Relaxed surfaces of NaP2AlSn (P3m1)

Miller indices refer to the conventional cell with roughly a = 3.9 Å, c = 9.1 Å. A slab's termination, or an adsorbate's site, needn't be the most stable one. Unless it was free, the lattice is the bulk crystal's, which may come from another functional.

A (0001) slab (2 Al, 2 Na, 4 P and 2 Sn atoms), relaxed in r2SCAN+rVV10 with the first 4 atoms held:
10
Lattice="3.8517 0 0 -1.9259 3.3357 0 0 0 30.4622" pbc="T T F"
P 1.926 1.112 12.56
Sn 0 2.224 13.835
Na 0 0 16.627
P 0 2.224 18.556
Na 0 0 7.481
P 0 2.224 9.328
Al 1.926 1.112 10.184
Al 1.926 1.112 19.404
P 1.926 1.112 21.77
Sn 0 2.224 23.095

A (0001) slab (4 Al, 4 Na, 8 P and 4 Sn atoms), relaxed in r2SCAN+rVV10 with the first 10 atoms held:
20
Lattice="3.8517 0 0 0 6.6714 0 0 0 33.2539" pbc="T T F"
P 1.926 1.112 12.56
P 0 4.448 12.56
Sn 0 2.224 13.835
Sn 1.926 5.559 13.835
Na 0 0 16.627
Na 1.926 3.336 16.627
P 0 2.224 18.556
P 1.926 5.559 18.556
Al 1.926 1.112 19.382
Al 0 4.448 19.382
Na 0 6.652 7.693
P 0 2.218 9.322
P 1.926 5.566 9.373
Al 0 4.412 10.123
Al 1.926 1.146 10.161
P 1.926 1.091 21.817
P 0 4.476 21.776
Sn 0 2.247 23.015
Sn 1.926 5.545 23.102
Na 1.926 3.291 25.325

A (01-12) slab (6 Al, 6 Na, 12 P and 6 Sn atoms), relaxed in r2SCAN+rVV10 with the first 15 atoms held:
30
Lattice="3.8517 0 0 0 11.378 0 0 0 31.3834" pbc="T T F"
P 1.926 7.453 11.76
P 0 4.191 12.748
Sn 1.926 9.789 12.814
Na 1.926 1.977 12.979
Al 1.926 5.512 13.165
P 0 9.408 14.462
Sn 0 0.367 15.516
P 1.926 6.147 15.45
Na 0 3.932 15.681
Al 0 7.468 15.867
P 1.926 11.364 17.165
Sn 1.926 2.323 18.219
P 0 8.103 18.153
Na 1.926 5.888 18.383
Al 1.926 9.424 18.569
Sn 1.926 4.176 7.821
P 0 5.437 9.036
Na 0 0.136 9.837
P 1.926 2.294 9.891
Sn 0 7.839 10.049
Al 0 3.563 10.492
P 0 1.991 19.912
Na 0 7.753 20.935
P 1.926 9.998 20.919
Sn 0 4.366 20.995
Al 0 11.377 21.205
P 1.926 4.37 22.72
Al 1.926 2.146 23.148
P 0 0.839 23.492
Na 1.926 10.19 23.749

A (10-10) slab (10 Al, 10 Na, 20 P and 10 Sn atoms), relaxed in r2SCAN+rVV10 with the first 28 atoms held:
50
Lattice="7.7034 0 0 0 9.217 0 0 0 31.4984" pbc="T T F"
P 0 1.955 11.858
P 3.852 1.955 11.858
Sn 0 6.451 11.858
Sn 3.852 6.451 11.858
Al 1.926 2.781 12.969
Al 5.778 2.781 12.969
P 1.926 5.176 12.969
P 5.778 5.176 12.969
Na 0 0.026 14.081
Na 3.852 0.026 14.081
P 1.926 1.955 15.193
P 5.778 1.955 15.193
Sn 1.926 6.451 15.193
Sn 5.778 6.451 15.193
Al 0 2.781 16.305
Al 3.852 2.781 16.305
P 0 5.176 16.305
P 3.852 5.176 16.305
Na 1.926 0.026 17.417
Na 5.778 0.026 17.417
P 0 1.955 18.529
P 3.852 1.955 18.529
Sn 0 6.451 18.529
Sn 3.852 6.451 18.529
Al 1.926 2.781 19.641
Al 5.778 2.781 19.641
P 1.926 5.176 19.641
P 5.778 5.176 19.641
Na 0 1.376 6.744
Sn 1.927 4.948 7.857
Sn 5.776 4.948 7.857
P 1.912 2.272 8.471
P 5.791 2.272 8.471
P 0 5.315 9.569
P 3.852 5.251 9.581
Al 0 2.93 9.721
Al 3.852 2.872 9.681
Na 1.927 0.184 10.571
Na 5.776 0.184 10.572
Na -0.001 9.183 20.506
Na 3.852 0.011 20.901
Sn 1.946 6.472 21.877
Sn 5.757 6.472 21.877
P 1.899 2.074 21.954
P 5.805 2.074 21.954
Al 3.852 3.329 22.378
Al 0 3.382 22.38
P 3.852 5.436 23.247
P 0 5.474 23.279
Na 0 8.427 23.597

A (0001) slab (8 Al, 8 Na, 16 P and 8 Sn atoms), relaxed in r2SCAN+rVV10 with the first 20 atoms held:
40
Lattice="7.7034 0 0 -3.8517 6.6714 0 0 0 33.2539" pbc="T T F"
P 1.926 1.112 12.56
P 5.778 1.112 12.56
P 0 4.448 12.56
P 3.852 4.448 12.56
Sn 0 2.224 13.835
Sn 3.852 2.224 13.835
Sn -1.926 5.559 13.835
Sn 1.926 5.559 13.835
Na 0 0 16.627
Na 3.852 0 16.627
Na -1.926 3.336 16.627
Na 1.926 3.336 16.627
P 0 2.224 18.556
P 3.852 2.224 18.556
P -1.926 5.559 18.556
P 1.926 5.559 18.556
Al 1.926 1.112 19.382
Al 5.778 1.112 19.382
Al 0 4.448 19.382
Al 3.852 4.448 19.382
Na 3.853 -0.001 7.668
Na 7.702 -0.001 7.668
Na 1.926 3.337 7.668
P 0.005 2.221 9.329
P 3.847 2.221 9.329
P -1.926 5.565 9.329
P 1.926 5.559 9.361
Al 1.926 1.112 10.2
Al 5.778 1.146 10.17
Al -0.029 4.431 10.17
Al 3.881 4.431 10.17
P 5.778 1.087 21.749
P 0.021 4.46 21.749
P 3.83 4.46 21.749
P 1.926 1.112 21.795
Sn -0.016 2.233 23.038
Sn 3.868 2.233 23.038
Sn -1.926 5.541 23.038
Sn 1.926 5.559 23.129
Na -1.926 3.336 25.282
